Relaxed structures: P6222 NbGe2(0001) on Pm-3m PdCu3(100)

3 cells of NbGe2(0001) on 5 of PdCu3(100), with [11-20] along [011]; the film is strained by +4.6% and +0.6% in the plane and −1.0% along its normal. The learned potential PET-MAD placed the film on the substrate, for up to three pairs of terminations. DFT then relaxed up to 6 Å on each side of the interface, with the rest of the substrate held and the rest of the film rigid, and the same atoms of each slab alone.

The interface (60 Cu, 36 Ge, 18 Nb and 20 Pd atoms), relaxed in r2SCAN+rVV10:
134
Lattice="3.6652 3.6652 0 -10.9957 7.3305 0 0 0 40.32" pbc="T T F"
Cu -0.005 1.832 7.188
Cu -1.836 3.663 7.188
Cu 1.829 3.663 7.188
Cu -7.335 5.497 7.188
Cu -3.67 5.497 7.188
Cu -0.005 5.497 7.188
Cu -9.167 7.328 7.188
Cu -5.502 7.328 7.188
Cu -1.836 7.328 7.188
Cu -7.335 9.162 7.188
Cu -1.837 1.832 8.962
Cu 1.828 1.832 8.962
Pd -3.669 3.664 8.954
Pd -0.004 3.664 8.954
Pd 3.662 3.664 8.954
Cu -5.502 5.497 8.962
Cu -1.837 5.497 8.962
Pd -7.334 7.33 8.954
Pd -3.669 7.33 8.954
Cu -5.502 9.162 8.962
Cu -0.009 1.832 10.782
Cu -1.835 3.664 10.782
Cu 1.83 3.664 10.782
Cu -7.339 5.498 10.782
Cu -3.674 5.497 10.782
Cu -0.009 5.498 10.782
Cu -9.166 7.329 10.782
Cu -5.501 7.329 10.782
Cu -1.835 7.329 10.782
Cu -7.339 9.163 10.782
Pd 0 0 12.587
Cu -1.833 1.833 12.587
Cu 1.833 1.833 12.587
Pd -3.665 3.665 12.587
Pd 0 3.665 12.587
Cu -5.498 5.498 12.587
Cu -1.833 5.498 12.587
Pd -7.331 7.331 12.587
Pd -3.665 7.331 12.587
Cu -5.498 9.163 12.587
Cu 0 1.833 14.419
Cu -5.498 3.665 14.419
Cu -1.833 3.665 14.419
Cu 1.833 3.665 14.419
Cu -7.331 5.498 14.419
Cu -3.665 5.498 14.419
Cu 0 5.498 14.419
Cu -9.163 7.331 14.419
Cu -5.498 7.331 14.419
Cu -7.331 9.163 14.419
Pd -0.002 0.013 16.232
Cu -1.838 1.83 16.227
Cu 1.834 1.836 16.212
Pd 0.001 3.647 16.237
Pd -3.692 3.672 16.235
Cu -5.493 5.501 16.22
Cu -1.841 5.495 16.227
Pd -3.644 7.326 16.236
Cu -5.487 9.17 16.245
Pd -7.32 7.341 16.251
Cu -1.867 3.663 18.003
Cu -7.279 5.482 18.047
Cu -0.015 5.488 18.005
Cu -5.443 7.306 18.024
Cu -9.18 7.378 18.047
Cu -7.36 9.213 18.025
Cu 0.017 1.818 18.068
Cu -5.508 3.672 18.095
Cu 1.841 3.654 18.065
Cu -3.677 5.5 18.083
Cu -1.797 1.789 19.749
Cu -5.482 9.192 19.659
Cu -1.899 5.516 19.783
Pd -7.293 7.361 19.829
Cu 1.791 1.864 19.871
Pd -3.607 3.567 19.948
Pd -0.069 3.727 19.881
Cu -5.447 5.464 19.866
Pd -3.724 7.379 20.076
Pd -7.314 10.946 20.059
Ge -5.576 7.231 21.81
Ge -7.534 9.19 21.821
Ge -1.573 3.18 21.864
Ge -0.683 5.857 21.938
Ge 0.639 1.293 21.994
Ge -6.148 4.494 22.03
Nb 1.469 4 22.078
Nb -3.469 5.275 22.093
Nb -8.376 6.431 22.083
Nb -0.449 2.175 24.23
Ge 2.469 2.932 24.228
Ge -2.506 4.136 24.246
Ge 0.405 5.034 24.241
Ge -7.355 5.37 24.234
Ge -9.394 7.502 24.228
Nb -6.527 8.272 24.185
Ge -4.479 6.314 24.252
Nb -1.643 7.019 24.264
Ge -1.861 1.758 26.476
Ge 1.023 2.571 26.454
Ge -3.877 3.785 26.479
Nb -1.035 4.602 26.464
Nb -5.93 5.825 26.464
Ge -3.092 6.641 26.474
Ge -7.967 7.869 26.452
Ge -5.109 8.678 26.461
Nb -7.144 10.722 26.473
Ge 0.622 1.148 28.707
Ge -1.476 3.176 28.706
Nb 1.405 3.995 28.698
Ge -6.363 4.398 28.706
Nb -3.482 5.216 28.698
Ge -0.6 6.035 28.707
Nb -8.369 6.438 28.698
Ge -5.487 7.257 28.707
Ge -7.584 9.285 28.706
Nb -0.425 2.165 30.948
Ge 2.386 2.943 30.927
Ge -2.501 4.164 30.927
Ge 0.427 5.047 30.919
Ge -7.388 5.386 30.927
Ge -4.46 6.269 30.919
Nb -1.647 7.052 30.948
Ge -9.347 7.491 30.919
Nb -6.534 8.273 30.948
Nb -1.03 4.61 32.98
Nb -5.917 5.832 32.98
Nb -7.139 10.719 32.98
Ge -1.909 1.671 33.203
Ge 1.049 2.66 33.206
Ge -3.838 3.881 33.206
Ge -3.13 6.558 33.203
Ge -8.017 7.78 33.203
Ge -5.06 8.768 33.206

The strained slab of P6222 NbGe2(0001) alone (36 Ge and 18 Nb atoms), relaxed in r2SCAN+rVV10:
54
Lattice="3.6652 3.6652 0 -10.9957 7.3305 0 0 0 25.6" pbc="T T F"
Ge 0.127 1.518 6.865
Ge -7.06 8.931 6.863
Ge -1.492 3.376 7.028
Ge -5.436 7.08 7.023
Ge -6.255 4.486 7.147
Ge -0.689 5.962 7.145
Nb 1.329 3.976 7.327
Nb -8.268 6.479 7.329
Nb -3.466 5.228 7.354
Ge 2.486 2.9 9.355
Ge 0.389 5.073 9.448
Ge -7.33 5.378 9.447
Ge -9.431 7.552 9.353
Nb -0.433 2.178 9.506
Ge -2.462 4.119 9.454
Ge -4.481 6.329 9.453
Nb -1.639 7.057 9.509
Nb -6.511 8.27 9.503
Ge -7.999 7.856 11.65
Ge -1.852 1.754 11.689
Ge 1.055 2.595 11.651
Ge -3.86 3.805 11.697
Nb -1.038 4.615 11.7
Nb -5.905 5.838 11.7
Ge -3.084 6.646 11.696
Ge -5.093 8.697 11.688
Nb -7.137 10.724 11.685
Ge 0.631 1.157 13.927
Ge -1.466 3.186 13.925
Nb 1.414 4.004 13.918
Ge -6.353 4.407 13.925
Nb -3.473 5.226 13.918
Ge -0.591 6.044 13.927
Nb -8.36 6.447 13.918
Ge -5.478 7.266 13.927
Ge -7.575 9.294 13.925
Ge 2.395 2.952 16.146
Ge -2.492 4.174 16.146
Ge 0.436 5.057 16.139
Ge -7.379 5.395 16.146
Ge -4.451 6.279 16.139
Ge -9.338 7.5 16.139
Nb -0.416 2.174 16.168
Nb -1.638 7.061 16.168
Nb -6.525 8.283 16.168
Nb -1.02 4.619 18.2
Nb -5.907 5.841 18.2
Nb -7.129 10.728 18.2
Ge -1.899 1.681 18.422
Ge 1.058 2.669 18.426
Ge -3.829 3.891 18.426
Ge -3.121 6.568 18.422
Ge -8.008 7.789 18.422
Ge -5.051 8.778 18.426

The interface (60 Cu, 36 Ge, 18 Nb and 20 Pd atoms), relaxed in r2SCAN+rVV10:
134
Lattice="3.6652 3.6652 0 -10.9957 7.3305 0 0 0 40.32" pbc="T T F"
Pd -3.668 3.664 7.18
Pd -0.002 3.664 7.18
Pd 3.663 3.664 7.18
Pd -7.333 7.33 7.18
Pd -3.668 7.33 7.18
Cu -1.833 1.831 7.341
Cu 1.832 1.831 7.341
Cu -5.499 5.496 7.341
Cu -1.833 5.496 7.341
Cu -5.498 9.161 7.341
Cu 0.002 1.832 9.021
Cu -1.834 3.663 9.021
Cu 1.831 3.663 9.021
Cu -7.329 5.497 9.021
Cu -3.664 5.497 9.021
Cu 0.002 5.497 9.021
Cu -9.165 7.328 9.021
Cu -5.499 7.328 9.021
Cu -1.834 7.328 9.021
Cu -7.329 9.162 9.021
Cu -1.834 1.832 10.848
Cu 1.831 1.832 10.848
Pd -3.665 3.665 10.843
Pd 0 3.665 10.843
Pd 3.665 3.665 10.843
Cu -5.499 5.497 10.848
Cu -1.834 5.497 10.848
Pd -7.331 7.33 10.843
Pd -3.665 7.33 10.843
Cu -5.499 9.162 10.848
Cu 0 1.833 12.649
Cu -5.498 3.665 12.649
Cu -1.833 3.665 12.649
Cu 1.833 3.665 12.649
Cu -7.331 5.498 12.649
Cu -3.665 5.498 12.649
Cu 0 5.498 12.649
Cu -9.163 7.331 12.649
Cu -5.498 7.331 12.649
Cu -7.331 9.163 12.649
Pd 0 0 14.482
Cu -1.833 1.833 14.482
Cu 1.833 1.833 14.482
Pd -3.665 3.665 14.482
Pd 0 3.665 14.482
Cu -5.498 5.498 14.482
Cu -1.833 5.498 14.482
Pd -7.331 7.331 14.482
Pd -3.665 7.331 14.482
Cu -5.498 9.163 14.482
Cu 0 1.833 16.284
Cu -1.825 3.664 16.295
Cu 1.833 3.665 16.287
Cu -7.324 5.477 16.303
Cu -3.671 5.519 16.303
Cu -0.001 5.488 16.295
Cu -9.171 7.333 16.295
Cu -5.475 7.323 16.301
Cu -1.855 7.338 16.302
Cu -7.33 9.174 16.295
Pd -0.023 0.028 18.127
Cu -1.826 1.826 18.069
Cu 1.826 1.84 18.07
Pd 0.023 3.638 18.127
Pd -3.68 3.676 18.075
Cu -1.831 5.495 18.089
Pd -7.314 7.322 18.074
Cu -5.498 9.168 18.088
Cu -5.497 5.499 18.169
Pd -3.665 7.331 18.182
Cu -1.822 3.639 19.847
Cu 0.03 5.492 19.848
Cu -9.172 7.352 19.846
Cu -7.364 9.172 19.851
Cu -5.447 3.634 19.989
Cu 1.833 3.67 20.036
Cu -3.65 5.447 19.974
Cu -7.34 5.55 19.971
Cu -5.548 7.369 19.988
Cu 0.004 1.833 20.069
Ge -3.474 3.503 21.725
Ge -7.529 7.501 21.726
Ge -1.563 1.524 21.897
Ge 1.558 2.16 21.902
Ge -2.687 6.317 21.998
Ge -4.652 8.363 21.997
Nb -0.569 4.231 22.074
Nb -5.5 5.506 22.079
Nb -6.767 10.449 22.074
Ge -0.444 0.486 24.21
Nb -2.468 2.483 24.203
Ge 0.436 3.195 24.209
Ge -4.494 4.438 24.221
Ge -1.614 5.341 24.202
Ge -6.509 6.572 24.22
Nb -8.537 8.526 24.204
Ge -5.726 9.334 24.203
Nb -3.67 7.338 24.258
Ge -1.007 2.862 26.434
Nb -3.057 4.9 26.45
Ge -0.213 5.713 26.447
Nb -7.947 6.112 26.449
Ge -9.998 8.148 26.435
Ge -7.126 8.963 26.448
Nb 1.828 3.673 26.454
Ge -5.886 4.08 26.456
Ge -5.119 6.931 26.456
Ge -1.399 1.437 28.687
Ge 1.391 2.244 28.686
Ge -3.497 3.465 28.686
Nb -0.616 4.284 28.678
Nb -5.503 5.505 28.678
Ge -2.621 6.324 28.687
Ge -7.508 7.546 28.687
Ge -4.718 8.352 28.686
Nb -6.725 10.392 28.678
Ge -0.372 0.45 30.899
Nb -2.446 2.454 30.928
Ge 0.365 3.232 30.907
Ge -4.522 4.453 30.907
Ge -1.594 5.337 30.899
Ge -6.481 6.558 30.899
Nb -3.668 7.341 30.928
Nb -8.555 8.562 30.928
Ge -5.744 9.34 30.907
Nb 1.836 3.677 32.96
Nb -3.051 4.899 32.96
Nb -7.938 6.121 32.96
Ge -0.972 2.949 33.187
Ge -5.859 4.17 33.187
Ge -0.264 5.626 33.182
Ge -5.151 6.847 33.182
Ge -10.038 8.069 33.182
Ge -7.081 9.057 33.187
